Relaxed structures: R-3c TeO3(01-12) on C2/c BiVO4(010)

1 cell of TeO3(01-12) on 1 of BiVO4(010), with [2-1-10] along [001]; the film is strained by +4.7% and −1.2% in the plane and +0.7% along its normal. The learned potential PET-MAD placed the film on the substrate, for up to three pairs of terminations. DFT then relaxed up to 6 Å on each side of the interface, with the rest of the substrate held and the rest of the film rigid, and the same atoms of each slab alone.

The interface (8 Bi, 68 O, 12 Te and 8 V atoms), relaxed in r2SCAN+rVV10:
96
Lattice="5.1104 0 0 0.0016 5.1177 0 0 0 57.6" pbc="T T F"
O 2.017 1.145 6.66
O 0.517 3.979 6.665
V 1.276 0.001 7.602
Bi 3.841 2.563 7.636
O 5.075 0.831 8.508
O 2.606 4.291 8.489
O 2.585 1.801 9.448
O 5.09 3.321 9.441
V 1.279 2.558 10.343
Bi 3.837 5.117 10.345
O 0.594 1.327 11.289
O 1.96 3.794 11.283
O 3.12 1.288 12.391
O 4.547 3.829 12.391
Bi 1.278 0 13.308
V 3.834 2.559 13.313
O 0 1.835 14.229
O 2.557 3.282 14.229
O 2.556 0.724 15.268
O 0.001 4.394 15.268
V 3.833 0 16.184
Bi 1.278 2.559 16.189
O 4.546 1.271 17.105
O 3.121 3.847 17.105
O 1.991 1.271 18.173
O 0.566 3.847 18.173
V 1.278 0 19.095
Bi 3.834 2.559 19.09
O 0.001 0.724 20.011
O 2.556 4.394 20.011
O 2.555 1.835 21.05
O 0.001 3.282 21.05
Bi 3.833 0 21.971
V 1.278 2.559 21.966
O 0.565 1.288 22.888
O 1.992 3.83 22.888
O 4.544 3.814 23.857
O 3.12 1.201 24.022
V 3.887 2.572 24.819
Bi 1.334 0.059 24.872
O 0.129 1.96 25.718
O 2.656 3.275 25.738
O 2.294 0.662 26.968
O 4.769 4.533 26.985
Bi 1.267 2.534 27.757
V 3.715 0.217 27.975
O 4.481 1.659 28.314
O 3.504 4.116 29.319
O 2.054 1.318 29.403
O 0.55 3.102 30.617
O 5.025 0.564 30.773
Te 1.542 1.51 31.182
Te 4.068 4.098 31.171
O 3.153 2.494 31.606
O 2.474 5.035 31.702
O 0.883 1.693 32.963
O 4.763 4.2 32.958
O 3.167 0.826 34.287
O 2.505 3.383 34.294
Te 1.557 1.783 34.756
Te 4.116 4.338 34.752
O 0.625 0.168 35.214
O 5.045 2.723 35.215
O 2.212 1.939 36.548
O 3.474 4.495 36.549
O 5.043 1.155 37.883
O 0.628 3.713 37.882
Te 1.56 2.08 38.333
Te 4.115 4.643 38.336
O 2.489 0.45 38.786
O 3.182 3.013 38.786
O 0.918 2.222 40.121
O 4.768 4.784 40.119
O 3.182 1.44 41.453
O 2.489 4 41.454
Te 1.56 2.37 41.907
Te 4.116 4.925 41.904
O 0.626 0.74 42.357
O 5.045 3.295 42.358
O 2.212 2.511 43.69
O 3.474 5.067 43.692
O 5.043 1.727 45.025
O 0.628 4.285 45.025
Te 4.117 0.11 45.531
Te 1.56 2.663 45.457
O 2.486 1.058 45.999
O 3.167 3.606 45.994
O 0.806 2.783 47.221
O 4.779 0.232 47.377
O 3.255 2.046 48.639
O 2.537 4.518 48.586
Te 1.574 2.92 48.916
Te 4.148 0.378 49.253
O 0.77 1.345 49.614
O 0.108 3.876 49.696
O 3.553 0.467 50.944

The strained slab of R-3c TeO3(01-12) alone (36 O and 12 Te atoms), relaxed in r2SCAN+rVV10:
48
Lattice="5.1104 0 0 0.0016 5.1177 0 0 0 35.84" pbc="T T F"
O 2.126 1.443 7.119
O 0.466 3.14 8.399
O 4.93 0.55 8.479
Te 1.552 1.522 8.794
Te 4.12 4.099 9.137
O 2.461 4.983 9.417
O 3.151 2.518 9.459
O 0.942 1.661 10.687
O 4.862 4.225 10.836
O 3.201 0.815 12.077
O 2.546 3.39 12.088
Te 1.581 1.78 12.511
Te 4.145 4.343 12.593
O 0.653 0.17 13.018
O 5.072 2.725 13.018
O 2.24 1.941 14.351
O 3.501 4.497 14.353
O 5.071 1.157 15.686
O 0.655 3.715 15.686
Te 1.588 2.083 16.136
Te 4.143 4.645 16.14
O 2.516 0.452 16.59
O 3.209 3.015 16.589
O 0.945 2.224 17.924
O 4.796 4.786 17.922
O 3.21 1.442 19.257
O 2.516 4.002 19.258
Te 1.587 2.372 19.711
Te 4.144 4.927 19.707
O 0.653 0.742 20.16
O 5.072 3.297 20.161
O 2.24 2.513 21.494
O 3.501 5.069 21.495
O 5.071 1.729 22.829
O 0.655 4.287 22.828
Te 4.144 0.112 23.335
Te 1.587 2.665 23.26
O 2.514 1.06 23.802
O 3.194 3.608 23.797
O 0.834 2.785 25.024
O 4.806 0.234 25.18
O 3.282 2.048 26.442
O 2.565 4.52 26.389
Te 1.601 2.922 26.719
Te 4.176 0.38 27.056
O 0.797 1.347 27.418
O 0.136 3.879 27.499
O 3.58 0.47 28.747

The interface (8 Bi, 68 O, 12 Te and 8 V atoms), relaxed in r2SCAN+rVV10:
96
Lattice="5.1104 0 0 0.0016 5.1177 0 0 0 57.6" pbc="T T F"
O 2.406 1.825 6.666
O 0.123 3.327 6.695
V 1.275 2.559 7.622
Bi 3.843 5.098 7.653
O 0.452 1.229 8.508
O 2.111 3.873 8.519
O 3.075 1.259 9.464
O 4.592 3.86 9.465
Bi 1.28 0.001 10.368
V 3.83 2.558 10.364
O 5.068 1.871 11.304
O 2.597 3.245 11.309
O 2.556 0.724 12.396
O 0.001 4.394 12.396
V 3.833 0 13.312
Bi 1.278 2.559 13.317
O 4.546 1.271 14.234
O 3.121 3.847 14.234
O 1.991 1.271 15.301
O 0.566 3.847 15.301
V 1.278 0 16.223
Bi 3.834 2.559 16.218
O 0.001 0.724 17.139
O 2.556 4.394 17.139
O 2.555 1.835 18.178
O 0.001 3.282 18.178
Bi 3.833 0 19.099
V 1.278 2.559 19.094
O 0.565 1.288 20.016
O 1.992 3.83 20.016
O 3.12 1.288 21.084
O 4.547 3.829 21.084
Bi 1.278 0 22
V 3.834 2.559 22.005
O 0 1.835 22.921
O 2.557 3.282 22.921
O 2.575 0.704 23.878
O 0.075 4.415 24.061
V 3.816 0.059 24.858
Bi 1.243 2.599 24.885
O 4.405 1.442 25.752
O 3.133 3.962 25.794
O 1.782 1.018 26.931
O 0.667 3.537 26.967
Bi 3.965 2.452 27.832
V 1.032 5.012 27.884
O 4.578 0.397 28.232
O 2.026 4.928 29.34
O 0.453 2.62 29.373
O 3.416 1.645 30.654
O 4.065 4.211 30.736
Te 2.475 0.047 31.187
Te 5.062 2.626 31.168
O 0.859 0.991 31.601
O 1.551 3.569 31.69
O 3.148 0.211 32.968
O 4.38 2.734 32.955
O 1.533 1.909 34.289
O 0.872 4.472 34.293
Te 2.484 0.31 34.757
Te 5.037 2.868 34.753
O 4.104 1.255 35.216
O 3.413 3.809 35.216
O 0.581 3.026 36.549
O 1.84 0.464 36.55
O 3.412 2.242 37.884
O 4.107 4.8 37.883
Te 2.482 0.612 38.337
Te 5.039 3.167 38.334
O 0.857 1.537 38.788
O 1.55 4.099 38.787
O 3.135 0.753 40.12
O 4.396 3.309 40.122
O 1.551 2.527 41.455
O 0.857 5.087 41.455
Te 2.483 0.894 41.905
Te 5.038 3.457 41.908
O 4.104 1.827 42.358
O 3.413 4.381 42.359
O 1.841 1.036 43.693
O 0.581 3.598 43.691
O 4.105 0.254 45.026
O 3.412 2.814 45.027
Te 2.485 1.196 45.533
Te 5.039 3.75 45.458
O 0.855 2.145 46
O 1.535 4.692 45.995
O 4.285 3.87 47.222
O 3.147 1.319 47.378
O 0.904 0.487 48.587
O 1.623 3.133 48.64
Te 5.053 4.007 48.917
Te 2.517 1.465 49.254
O 4.249 2.432 49.615
O 3.587 4.963 49.697
O 1.921 1.554 50.945
